Relaxed structures: amorphous SiO2/HfO2 with an oxide layer of 50% Dy and 50% Zr

Each slab has the added oxide between SiO2 below and HfO2 above. Learned potentials melted, quenched and relaxed it. DFT then relaxed only its middle, for up to 12 steps.

A slab (Dy4Hf24O110Si24Zr4), relaxed in r2SCAN:
166
Lattice="10.5 0 0 0 10.5 0 0 0 29" pbc="T T F"
O 3.696 0.195 5.11
O 1.957 2.213 5.147
O 0.95 10.071 5.197
O 6.264 9.827 5.31
O 7.103 7.134 5.483
O 8.821 9.131 5.493
Si 2.177 0.62 5.57
O 6.562 4.452 5.578
O 9.173 5.46 5.574
O 1.336 4.87 5.664
O 0.394 7.495 5.825
O 3.919 3.954 5.922
Si 7.304 8.705 5.938
Si 5.102 0.3 5.966
Si 2.313 3.588 6.014
Si 7.601 5.665 6.02
Si 10.387 9.056 5.981
O 5.554 1.892 6.086
Si 0.138 5.901 6.174
Si 5.445 3.518 6.38
O 2.238 0.575 7.178
O 10.259 9.547 7.523
O 4.855 10.169 7.45
O 2.057 3.175 7.561
O 7.612 5.646 7.643
O 6.982 8.707 7.551
O 0.058 5.784 7.789
O 5.776 3.847 7.97
Si 1.889 1.726 8.246
Si 5.565 8.991 8.316
O 4.657 7.613 8.355
O 0.335 1.472 8.642
O 2.059 7.042 8.727
Si 6.919 4.729 8.774
Si 10.296 10.442 8.852
Si 0.938 5.934 9.11
O 3.001 1.531 9.359
O 8.084 3.807 9.484
Si 3.485 7.287 9.468
O 8.855 0.06 9.6
O 1.371 4.425 9.685
O 5.758 9.539 9.812
O 6.284 5.598 9.972
O 0.817 9.893 10.041
O 3.616 5.895 10.289
O 3.452 8.581 10.459
O 0.211 6.248 10.584
Si 3.242 1.73 10.926
Si 8.409 3.464 11.04
Si 4.657 9.539 11.016
O 3.808 3.233 11.084
Si 8.569 0.357 11.187
Si 0.725 4.774 11.161
O 8.052 1.91 11.338
O 4.279 0.574 11.376
O 9.969 3.798 11.536
Si 3.616 4.789 11.481
O 1.819 1.395 11.643
Si 6.426 5.617 11.603
Si 0.954 10.49 11.568
O 7.664 9.685 11.777
O 9.958 0.405 12.045
O 7.449 4.392 11.964
O 7.05 7.025 12.039
O 2.057 4.819 12.18
O 4.97 5.262 12.268
O 5.268 8.884 12.336
Si 6.84 8.546 12.633
O 1.59 9.438 12.591
O 3.904 3.166 13.914
O 0.604 7.619 14.203
O 7.168 8.615 14.159
Si 1.48 8.987 14.167
O 7.373 1.299 14.425
O 3.021 8.855 14.744
Zr 5.666 2.565 14.754
Dy 9.084 2.561 14.758
O 0.321 4.373 14.82
O 7.431 3.825 14.908
Zr 2.364 3.97 14.932
O 0.896 10.303 15.002
O 5.005 6.165 15.192
O 5.013 0.875 15.583
Dy 6.856 10.019 15.695
O 2.34 5.752 15.849
Zr 0.301 6.385 15.768
Zr 3.779 7.34 15.988
O 2.204 2.571 16.246
Dy 6.775 5.419 16.183
Dy 3.061 0.265 16.272
O 8.844 6.406 16.302
O 5.212 3.553 16.454
O 8.681 9.116 16.537
O 1.199 8.24 16.63
O 5.418 8.505 16.611
O 9.396 1.521 16.685
Hf 10.366 10.12 16.805
O 1.344 0.56 17.79
O 6.947 1.274 17.988
O 7.292 3.912 18.044
Hf 8.773 7.656 18.049
O 3.371 9.295 18.002
O 3.754 1.583 18.116
O 0.183 6.386 18.079
O 6.875 6.56 18.133
O 3.732 6.775 18.099
Hf 1.802 2.476 18.34
Hf 5.465 2.664 18.269
O 0.043 3.474 18.285
Hf 8.747 2.568 18.466
Hf 5.391 8.147 18.607
O 10.23 9.005 18.591
Hf 1.605 8.163 18.699
O 7.326 8.977 18.821
O 2.175 4.297 19.265
O 5.202 4.299 19.46
Hf 3.347 0.129 19.748
Hf 0.146 5.157 19.666
Hf 7.159 5.298 19.728
Hf 3.634 5.562 19.745
Hf 6.961 0.214 19.783
O 5.167 9.631 19.908
O 8.659 1.395 20.039
O 8.854 4.145 19.962
O 8.83 6.673 19.983
O 1.815 6.655 20.149
O 5.483 1.646 20.153
O 2.054 1.702 20.165
O 5.38 6.774 20.205
O 2.003 9.329 20.192
O 0.116 0.347 21.826
O 3.613 0.348 21.825
O 7.117 0.348 21.825
O 0.117 5.597 21.823
O 3.62 5.598 21.825
O 7.122 5.598 21.821
O 0.12 2.876 22.023
O 3.621 2.875 22.025
O 7.123 2.876 22.022
O 0.12 8.125 22.019
O 3.62 8.127 22.019
O 7.119 8.126 22.016
Hf 1.869 1.763 22.31
Hf 5.372 1.765 22.309
Hf 8.87 1.763 22.311
Hf 1.87 7.014 22.306
Hf 5.369 7.014 22.304
Hf 8.87 7.013 22.304
Hf 0.12 4.349 23.411
Hf 3.621 4.349 23.411
Hf 7.123 4.353 23.409
Hf 0.118 9.6 23.409
Hf 3.619 9.601 23.409
Hf 7.118 9.598 23.408
O 1.867 0.395 23.783
O 5.367 0.396 23.781
O 8.868 0.396 23.786
O 1.869 3.203 23.839
O 5.374 3.206 23.835
O 8.871 3.206 23.836
O 1.871 5.645 23.779
O 5.372 5.646 23.778
O 8.87 5.649 23.782
O 1.869 8.454 23.831
O 5.37 8.454 23.832
O 8.867 8.455 23.828

A slab (Dy4Hf24O110Si24Zr4), relaxed in r2SCAN:
166
Lattice="10.5 0 0 0 10.5 0 0 0 29" pbc="T T F"
O 8.274 3.358 5.111
O 6.327 1.685 5.192
O 5.627 4.313 5.426
O 10.084 5.055 5.52
O 4.597 10.316 5.552
O 1.891 0.118 5.651
Si 6.782 3.162 5.683
O 0.167 2.249 5.825
Si 9.652 3.538 5.967
O 1.067 7.062 5.973
O 9.02 7.674 5.992
O 9.786 10.264 5.952
Si 5.993 0.391 6.12
O 7.184 9.766 6.054
O 3.271 8.268 6.192
O 3.303 5.57 6.267
Si 10.114 6.482 6.33
Si 3.222 9.884 6.272
Si 0.534 0.724 6.354
Si 8.67 9.215 6.483
Si 4.653 4.762 6.692
Si 2.508 6.942 6.684
O 6.888 3.154 7.311
O 4.352 3.371 7.528
O 9.363 3.619 7.55
O 5.704 0.952 7.644
O 5.41 5.811 7.658
O 3.261 10.345 7.824
O 9.987 6.098 7.922
O 0.81 0.624 7.984
Si 5.638 2.513 8.117
O 8.748 9.251 8.104
O 2.224 7.022 8.277
Si 9.175 4.836 8.589
O 6.569 7.898 8.602
Si 2.168 0.381 8.874
O 7.698 5.417 8.853
Si 6.348 6.304 8.858
Si 7.7 8.87 9.272
O 5.799 2.703 9.696
Si 2.094 7.819 9.698
O 1.821 9.408 9.666
O 9.821 4.194 9.88
O 2.64 1.342 10.025
O 6.803 9.978 10.044
O 5.697 6.219 10.334
O 8.735 8.34 10.427
O 0.88 7.119 10.545
O 3.458 7.594 10.565
Si 5.987 2.635 11.298
Si 10.366 4.184 11.349
O 1.481 4.207 11.378
Si 4.568 6.737 11.362
O 9.82 0.106 11.619
Si 6.563 10.311 11.63
O 6.946 1.386 11.712
Si 9.098 9.147 11.794
O 3.875 5.316 11.876
O 6.656 3.885 12.05
Si 0.337 6.856 12.047
Dy 3.173 0.802 12.051
O 4.538 2.512 12.055
O 9.762 2.872 12.096
O 9.845 5.542 12.09
O 5.074 10.059 12.177
Si 2.389 4.99 12.464
O 7.659 9.443 12.485
Si 10.248 1.337 12.608
O 10.071 8.149 12.639
O 5.063 7.407 12.727
O 1.288 1.322 12.943
O 1.641 6.374 12.917
Zr 5.049 4.046 13.633
O 2.75 4.037 13.68
O 9.296 1.34 13.934
Dy 8.069 3.434 13.854
O 6.657 5.112 14.238
Zr 4.88 8.831 14.191
O 3.162 9.802 14.178
O 6.078 2.5 14.391
O 6.267 10.091 14.795
O 9.363 4.582 15.219
O 3.694 1.739 15.511
O 4.467 4.502 15.561
Dy 2.571 3.568 15.791
Zr 9.817 0.976 15.859
Hf 5.729 1.126 15.864
O 4.879 7.51 15.859
O 0.593 10.027 15.855
Hf 2.563 0.093 16.036
O 7.846 1.817 16.177
O 0.751 2.282 16.185
Dy 6.107 5.677 16.209
Si 9.532 5.398 16.569
O 4.391 9.996 16.62
O 0.329 6.352 16.831
O 8.244 6.392 16.915
Hf 4.403 8.212 17.749
O 6.554 4.092 17.818
O 9.563 4.182 17.816
O 2.406 9.118 17.751
O 2.376 1.174 17.904
O 6.003 1.372 17.92
O 2.179 3.965 17.923
O 9.634 1.264 18.004
O 6.308 9.148 18.043
O 9.566 8.769 18.125
Zr 7.718 2.392 18.163
Hf 0.96 7.734 18.205
Hf 0.88 2.392 18.361
O 2.927 6.743 18.42
O 5.792 6.666 18.382
Hf 7.741 7.813 18.425
Hf 6.213 5.03 19.524
Hf 2.504 5.101 19.485
Hf 5.929 0.042 19.568
O 0.645 6.275 19.586
Hf 9.592 10.298 19.594
Hf 2.63 10.44 19.563
O 7.811 0.97 19.697
Hf 9.578 5.039 19.689
O 7.995 6.27 19.711
O 4.311 8.983 19.806
O 0.812 1.001 19.887
O 4.253 1.017 19.942
O 4.345 4.355 19.926
O 0.767 3.716 20.033
O 7.88 3.693 20.015
O 0.886 8.954 19.978
O 7.907 8.961 20.1
O 2.589 4.881 21.691
O 6.09 4.885 21.693
O 9.581 4.886 21.693
O 2.588 10.13 21.686
O 6.09 10.134 21.688
O 9.58 10.134 21.688
O 2.592 2.355 21.882
O 6.093 2.357 21.888
O 9.591 2.358 21.886
O 2.591 7.604 21.884
O 6.091 7.606 21.888
O 9.59 7.607 21.886
Hf 0.842 3.47 22.174
Hf 4.342 3.47 22.173
Hf 7.841 3.475 22.177
Hf 0.842 8.718 22.17
Hf 4.343 8.719 22.171
Hf 7.841 8.724 22.174
Hf 2.592 0.883 23.269
Hf 6.092 0.884 23.273
Hf 9.59 0.885 23.272
Hf 2.591 6.133 23.274
Hf 6.092 6.135 23.278
Hf 9.59 6.136 23.277
O 0.84 4.84 23.645
O 4.341 4.839 23.647
O 0.839 10.089 23.639
O 4.341 10.088 23.642
O 7.84 10.09 23.649
O 0.843 2.03 23.699
O 4.341 2.03 23.699
O 7.842 2.032 23.7
O 7.839 4.841 23.655
O 0.842 7.282 23.699
O 4.341 7.282 23.701
O 7.843 7.283 23.702

A slab (Dy4Hf24O110Si24Zr4), relaxed in r2SCAN:
166
Lattice="10.5 0 0 0 10.5 0 0 0 30" pbc="T T F"
O 10.432 10.447 5.459
O 2.629 0.649 5.56
O 0.204 5.222 5.557
O 7.85 9.579 5.582
O 0.784 2.546 5.737
O 2.8 4.302 5.677
O 8.093 5.905 5.748
O 5.471 4.987 5.789
O 6.049 7.687 5.941
O 9.876 7.841 5.911
Si 1.084 0.961 6.041
O 5.212 10.276 5.956
Si 1.238 4.073 6.138
Si 9.383 9.387 6.152
O 4.524 2.376 6.272
Si 6.55 6.152 6.255
Si 9.622 6.257 6.258
Si 6.425 9.243 6.34
Si 4.026 0.804 6.428
Si 4.257 4.004 6.372
O 1.032 0.646 7.628
O 1.184 4.244 7.75
O 6.723 6.075 7.85
O 9.28 9.691 7.757
O 4.113 4.438 7.929
O 9.85 6.064 7.876
O 6.734 9.429 7.942
O 3.598 0.367 7.962
Si 8.024 10.09 8.706
Si 2.177 0.593 8.751
O 7.815 1.216 8.796
Si 0.467 5.274 8.77
O 5.628 2.714 9.076
O 7.992 3.656 9.278
Si 4.691 4.002 9.378
Si 6.549 6.334 9.412
O 1.352 6.638 9.354
O 1.85 9.554 9.528
Si 7.102 2.363 9.624
O 5.969 7.796 9.739
O 1.995 1.79 9.769
O 10.286 4.612 10.037
O 5.54 5.213 10.012
O 8.005 6.132 10.103
Si 1.883 8.002 10.196
O 8.348 9.623 10.201
Si 8.692 4.683 10.289
O 3.469 7.744 10.441
O 3.624 3.607 10.522
Si 4.918 8.226 10.896
Si 2.615 2.481 11.095
O 7.032 1.958 11.193
O 5.022 9.855 11.159
O 1.237 7.915 11.727
O 8.474 4.133 11.753
Si 8.579 9.424 11.765
O 1.446 3.238 11.905
O 3.3 1.286 11.952
O 8.032 7.952 12.129
O 5.418 7.312 12.158
O 10.073 9.659 12.292
Si 4.419 0.205 12.45
Si 7.069 1.424 12.714
O 7.712 10.431 12.72
Si 6.803 7.335 12.976
Si 0.562 8.589 13.076
O 5.509 1.264 13.204
Si 1.129 3.881 13.364
O 7.265 5.845 13.534
O 4.101 9.612 13.524
Zr 8.765 4.141 13.635
O 0.104 5.178 13.563
O 7.862 2.302 13.804
O 2.555 4.171 14.009
O 0.054 2.859 14.06
O 10.014 7.791 14.093
O 1.633 9.14 14.172
O 6.592 8.285 14.258
Dy 8.425 9.145 15.128
O 10.142 10.478 15.114
O 5.462 3.956 15.27
O 4.851 6.634 15.333
Dy 4.786 9.02 15.428
Zr 3.543 5.072 15.488
Hf 6.609 5.681 15.51
O 8.354 4.355 15.665
Dy 10.336 6.316 15.695
O 2.034 6.407 15.746
O 3.451 0.513 15.76
Zr 4.869 1.905 15.772
Dy 9.79 1.909 15.84
O 6.433 0.206 15.882
Zr 1.483 9.907 16.032
O 8.067 7.099 16.067
O 3.299 3.14 16.491
O 0.539 8.237 17.076
O 3.143 8.844 17.203
O 0.549 2.77 17.388
O 8.46 9.244 17.421
O 0.312 0.336 17.49
O 8.36 1.987 17.506
O 5.742 2.038 17.61
O 3.465 5.444 17.639
O 6.236 5.619 17.564
O 0.834 5.423 17.736
Hf 2.234 7.124 17.826
Hf 7.193 0.297 17.909
O 5.944 8.927 17.857
Hf 2.126 3.816 18.029
O 8.647 5.577 17.988
Hf 7.606 3.834 18.081
Hf 7.551 7.39 18.116
Hf 10.179 9.286 18.886
O 3.633 0.58 19.046
Hf 10.209 1.844 19.118
Hf 4.419 9.248 19.12
O 3.774 7.324 19.245
Hf 4.926 5.538 19.277
Hf 10.094 5.58 19.336
O 8.826 0.284 19.354
O 9.033 3.609 19.427
O 9.105 7.541 19.354
Hf 4.794 2.115 19.464
O 3.624 3.727 19.468
O 6.204 3.812 19.485
O 1.085 7.211 19.574
O 6.166 0.401 19.679
O 1.014 3.614 19.744
O 0.892 0.195 19.82
O 6.455 6.971 19.805
O 4.968 9.084 21.129
O 4.999 5.627 21.334
O 10.3 1.923 21.386
O 10.358 5.512 21.355
O 10.315 8.884 21.4
O 2.331 8.974 21.447
O 5.143 2.008 21.504
O 2.408 5.512 21.506
O 2.348 1.856 21.592
Hf 6.335 0.169 21.74
Hf 1.508 3.72 21.734
Hf 1.219 0.17 21.816
O 7.603 5.213 21.796
Hf 1.301 7.175 21.752
Hf 6.544 7.039 21.923
O 7.579 9.065 21.967
O 7.654 1.58 22.392
Hf 6.455 3.518 22.882
Hf 3.818 8.947 22.861
Hf 9.182 5.398 22.98
Hf 3.937 5.648 23.015
Hf 9.24 8.74 23.018
Hf 3.87 1.761 23.113
Hf 9.415 2.061 23.113
O 3.094 3.725 23.184
O 0.178 3.724 23.259
O 10.488 7.15 23.322
O 5.166 7.477 23.297
O 5.113 10.484 23.309
O 2.563 0.107 23.423
O 8.048 7.09 23.441
O 2.675 7.265 23.35
O 10.086 0.135 23.466
O 8.265 3.67 23.822
O 5.626 5.003 23.801
O 5.396 2.451 24.121

A slab (Dy4Hf24O110Si24Zr4), relaxed in r2SCAN:
166
Lattice="10.5 0 0 0 10.5 0 0 0 29" pbc="T T F"
O 8.019 7.15 5.087
O 6.321 9.27 5.192
O 5.318 6.712 5.338
O 8.17 0.663 5.542
O 4.869 4.063 5.479
O 5.598 1.404 5.714
O 0.346 6.641 5.734
Si 6.573 7.713 5.665
O 3.066 2.214 5.892
Si 6.651 0.181 5.979
O 2.818 5.676 5.985
O 0.367 1.914 6.13
Si 4.449 5.534 6.079
Si 9.285 6.987 6.125
Si 4.62 2.615 6.212
O 8.524 3.012 6.311
Si 9.27 1.555 6.407
O 1.88 10.378 6.457
Si 1.857 1.486 6.689
Si 1.638 6.504 6.736
O 9.398 8.479 6.778
O 8.886 5.684 7.008
O 2.342 7.92 7.056
O 6.735 7.722 7.284
Si 8.494 4.187 7.424
O 6.513 10.289 7.577
O 9.37 0.597 7.73
O 4.791 5.529 7.674
Si 1.972 9.331 7.69
O 4.869 2.918 7.813
Si 9.541 9.507 8.034
O 7.057 4.287 8.124
O 1.124 5.967 8.202
O 2.27 1.735 8.277
Si 6.81 8.898 8.394
O 9.59 3.572 8.452
Si 5.484 4.293 8.469
O 0.569 9.319 8.527
O 3.149 9.835 8.682
O 8.331 9.019 8.999
Si 3.035 0.799 9.378
O 5.851 8.64 9.706
O 4.579 1.133 9.783
Si 1.037 6.056 9.809
Si 9.879 3.807 10.027
O 5.308 4.337 10.053
O 10.096 5.411 10.249
O 1.258 7.54 10.33
O 7.272 1.05 10.353
O 0.756 3.111 10.517
O 2.202 5.212 10.563
O 2.079 0.761 10.66
O 9.846 0.631 10.867
Si 5.748 1.06 10.883
O 8.724 3.119 10.914
O 3.508 8.77 11.002
O 3.315 3.001 11.203
Si 5.122 8.769 11.183
Si 8.544 1.533 11.269
Si 4.76 3.697 11.424
Si 1.926 3.834 11.384
Si 2.074 8.226 11.546
Si 0.805 0.407 11.57
O 5.547 10.242 11.801
O 5.691 2.404 11.862
O 1.069 9.384 12.017
O 5.421 7.678 12.335
O 4.614 4.833 12.527
O 2.416 7.206 12.755
O 0.792 1.298 12.927
O 8.261 1.379 12.859
O 1.703 3.902 12.961
Zr 4.131 6.532 13.379
O 4.157 1.393 14.106
Zr 2.462 2.256 14.078
Dy 6.277 1.603 14.236
Zr 9.729 0.955 14.423
O 0.043 9.64 14.643
O 5.987 3.768 14.661
O 9.62 2.883 15.018
O 7.826 10.458 14.995
O 3.945 6.177 15.322
O 1.351 1.344 15.507
O 2.818 3.706 15.479
Dy 7.992 4.185 15.879
O 2.878 8.824 15.924
O 9.696 5.678 16.001
Zr 4.741 4.401 16.072
Hf 1.264 9.838 16.132
Dy 0.672 4.046 16.161
O 6.809 2.201 16.382
Si 8.26 9.821 16.428
O 6.42 5.595 16.482
O 8.584 8.242 16.655
O 9.587 0.29 16.788
Dy 2.805 7.149 17.283
O 0.842 8.3 17.531
Hf 9.801 6.881 17.602
O 7.172 10.139 17.593
O 9.169 3.449 17.673
O 4.436 3.025 17.801
O 1.139 5.632 17.805
O 1.297 2.919 17.992
O 4.471 5.701 18.018
O 1.337 0.319 18.102
O 4.53 0.427 18.108
Hf 6.289 1.602 18.143
Hf 6.364 6.558 18.287
Hf 10.076 1.683 18.39
O 8.202 5.831 18.382
Hf 2.925 1.687 18.519
O 8.182 1.362 18.961
O 6.163 8.356 19.116
O 2.948 8.403 19.151
O 6.495 3.307 19.315
O 9.589 8.408 19.314
Hf 1.018 9.3 19.487
Hf 8.093 9.85 19.541
Hf 8.452 4.117 19.567
Hf 4.558 4.329 19.591
Hf 1.213 4.414 19.599
Hf 4.569 9.55 19.615
O 2.957 3.032 19.944
O 10.048 0.254 20
O 10.104 2.999 19.986
O 10.026 5.545 20.035
O 2.883 0.33 20.094
O 6.263 0.292 20.089
O 2.867 5.548 20.09
O 6.174 5.675 20.059
O 1.139 4.401 21.704
O 4.635 4.403 21.707
O 8.144 4.405 21.706
O 1.135 9.652 21.699
O 4.645 9.653 21.7
O 8.139 9.655 21.699
O 1.143 1.68 21.887
O 4.638 1.681 21.892
O 8.141 1.68 21.893
O 1.14 6.927 21.897
O 4.64 6.929 21.895
O 8.138 6.929 21.895
Hf 2.889 0.563 22.178
Hf 6.389 0.564 22.181
Hf 9.891 0.561 22.18
Hf 2.889 5.81 22.189
Hf 6.388 5.813 22.186
Hf 9.889 5.811 22.189
Hf 1.142 3.145 23.285
Hf 4.639 3.146 23.288
Hf 8.143 3.146 23.286
Hf 1.139 8.396 23.284
Hf 4.64 8.398 23.283
Hf 8.139 8.4 23.284
O 2.887 9.687 23.646
O 2.889 1.993 23.713
O 6.389 1.999 23.709
O 9.893 1.996 23.706
O 2.885 4.436 23.663
O 6.39 4.439 23.657
O 9.894 4.439 23.664
O 2.892 7.247 23.715
O 6.388 7.25 23.713
O 9.888 7.249 23.712
O 6.391 9.692 23.655
O 9.889 9.69 23.654

A slab (Dy4Hf24O110Si24Zr4), relaxed in r2SCAN:
166
Lattice="10.5 0 0 0 10.5 0 0 0 29" pbc="T T F"
O 5.676 0.878 5.094
O 5.989 3.707 5.226
O 4.788 8.552 5.31
O 7.83 5.786 5.502
O 5.156 6.067 5.857
O -0.001 6.681 5.949
Si 5.198 10.013 5.913
Si 5.959 2.256 5.976
Si 6.423 5.077 6.002
O 2.629 6.923 5.988
Si 4.192 7.309 6.216
O 8.448 8.192 6.349
O 2.158 2.069 6.37
O 1.403 4.589 6.366
Si 8.938 6.659 6.356
O 8.978 0.225 6.584
O 7.445 2.252 6.599
O 3.774 10.405 6.582
Si 1.363 6.176 6.689
O 10.113 2.678 6.892
O 6.44 9.789 6.934
O 4.737 2.256 7.076
Si 1.163 3.161 7.052
Si 8.029 9.513 7.142
Si 3.377 1.341 7.166
Si 8.837 1.728 7.197
O 6.666 4.734 7.596
O 4.245 7.67 7.814
O 8.926 6.031 7.867
O 1.363 6.406 8.317
O 6.693 7.176 8.437
O 1.645 3.34 8.608
Si 7.486 5.762 8.55
O 2.813 1.052 8.664
O 8.643 1.626 8.804
O 8.263 9.516 8.752
Si 5.213 7.354 9.054
Si 2.412 2.337 9.635
O 1.592 8.392 9.582
Si 8.912 0.242 9.688
O 4.657 6.064 9.848
Si 1.138 6.857 9.79
O 0.034 10.458 9.925
O 5.048 8.654 10.009
O 7.568 5.394 10.107
O 3.675 3.146 10.194
O 10.181 6.804 10.46
Si 1.259 9.58 10.594
O 2.111 5.972 10.748
O 1.59 1.858 10.935
O 6.088 3.389 10.864
Si 3.655 6.031 11.116
O 2.81 9.85 11.119
O 8.259 0.695 11.188
O 8.678 3.406 11.277
Si 7.333 4.319 11.298
Si 4.192 8.987 11.34
O 8.384 8.534 11.369
Si 4.613 3.294 11.51
Si 9.712 7.738 11.711
O 0.515 8.863 11.886
O 3.917 7.427 11.987
Si 8.692 2.042 12.146
O 4.199 4.857 12.087
O 5.133 9.724 12.378
Si 1.275 1.898 12.547
O 10.178 1.724 12.638
O 4.486 2.223 12.641
O 6.957 4.922 12.765
Zr 7.389 9.56 12.921
O 9.837 7.027 13.138
O 1.822 3.258 13.212
O 1.862 0.634 13.348
O 7.714 2.236 13.392
O 7.048 7.711 13.64
Dy 5.387 6.366 13.715
Dy 4.119 0.585 14.018
O 9.044 9.552 13.961
Dy 0.743 9.29 14.102
O 6.367 10.469 14.451
Zr 7.121 3.755 14.742
Si 2.154 3.455 14.813
O 2.9 9.222 14.793
Zr 8.743 7.256 14.869
O 2.682 4.978 14.978
O 5.405 4.709 15.149
O 3.416 2.462 15.323
O 8.196 5.34 15.253
O 0.886 3.005 15.682
O 4.788 7.257 15.696
O 0.039 7.903 15.7
O 6.79 2.24 16.144
O 7.701 8.48 16.195
O 4.554 0.273 16.282
Hf 6.727 0.007 16.366
Hf 3.808 5.617 16.486
Hf 3.676 8.79 16.488
O 2.476 7.096 16.764
Hf 4.232 2.255 17.204
O 8.281 0.672 17.569
O 2.711 4.155 17.663
Hf 0.69 7.788 17.681
O 2.082 9.401 17.739
Dy 0.802 2.844 17.802
O 5.646 3.772 17.899
O 9.489 6.482 17.948
O 5.971 9.119 17.861
O 9.127 3.579 17.984
Zr 7.844 7.941 18.145
O 9.557 9.003 18.136
O 5.642 1.254 18.291
O 2.796 1.576 18.322
Hf 7.41 2.46 18.273
O 4.241 6.124 18.598
O 0.379 1.179 19.142
O 7.303 6.275 19.173
O 1.355 6.741 19.222
Hf 9.176 5.054 19.332
Hf 9.311 0.023 19.459
Hf 5.693 5.038 19.467
Hf 2.464 5.192 19.477
Hf 2.134 10.468 19.457
Hf 5.921 10.285 19.561
O 0.601 4.165 19.756
O 7.611 1.198 19.886
O 7.495 3.885 19.939
O 7.59 9.075 19.936
O 4.026 9.638 19.936
O 4.059 3.976 20.102
O 0.573 9.322 20.066
O 2.309 5.167 21.626
O 5.807 5.17 21.626
O 9.3 5.171 21.627
O 2.308 10.417 21.627
O 5.808 10.421 21.628
O 9.301 10.422 21.628
O 2.313 2.641 21.819
O 5.813 2.644 21.824
O 9.312 2.646 21.824
O 2.314 7.892 21.82
O 5.814 7.894 21.824
O 9.312 7.896 21.824
Hf 0.563 3.758 22.111
Hf 4.063 3.759 22.111
Hf 7.561 3.761 22.113
Hf 0.563 9.008 22.111
Hf 4.064 9.008 22.112
Hf 7.562 9.011 22.115
Hf 2.313 1.172 23.211
Hf 5.813 1.173 23.214
Hf 9.312 1.175 23.213
Hf 2.313 6.421 23.209
Hf 5.813 6.421 23.213
Hf 9.312 6.424 23.212
O 0.565 2.32 23.637
O 4.061 2.32 23.638
O 7.564 2.323 23.639
O 0.56 5.129 23.579
O 4.062 5.128 23.582
O 7.558 5.131 23.586
O 0.565 7.569 23.637
O 4.062 7.57 23.638
O 7.564 7.573 23.64
O 0.56 10.379 23.581
O 4.063 10.379 23.583
O 7.558 10.382 23.588
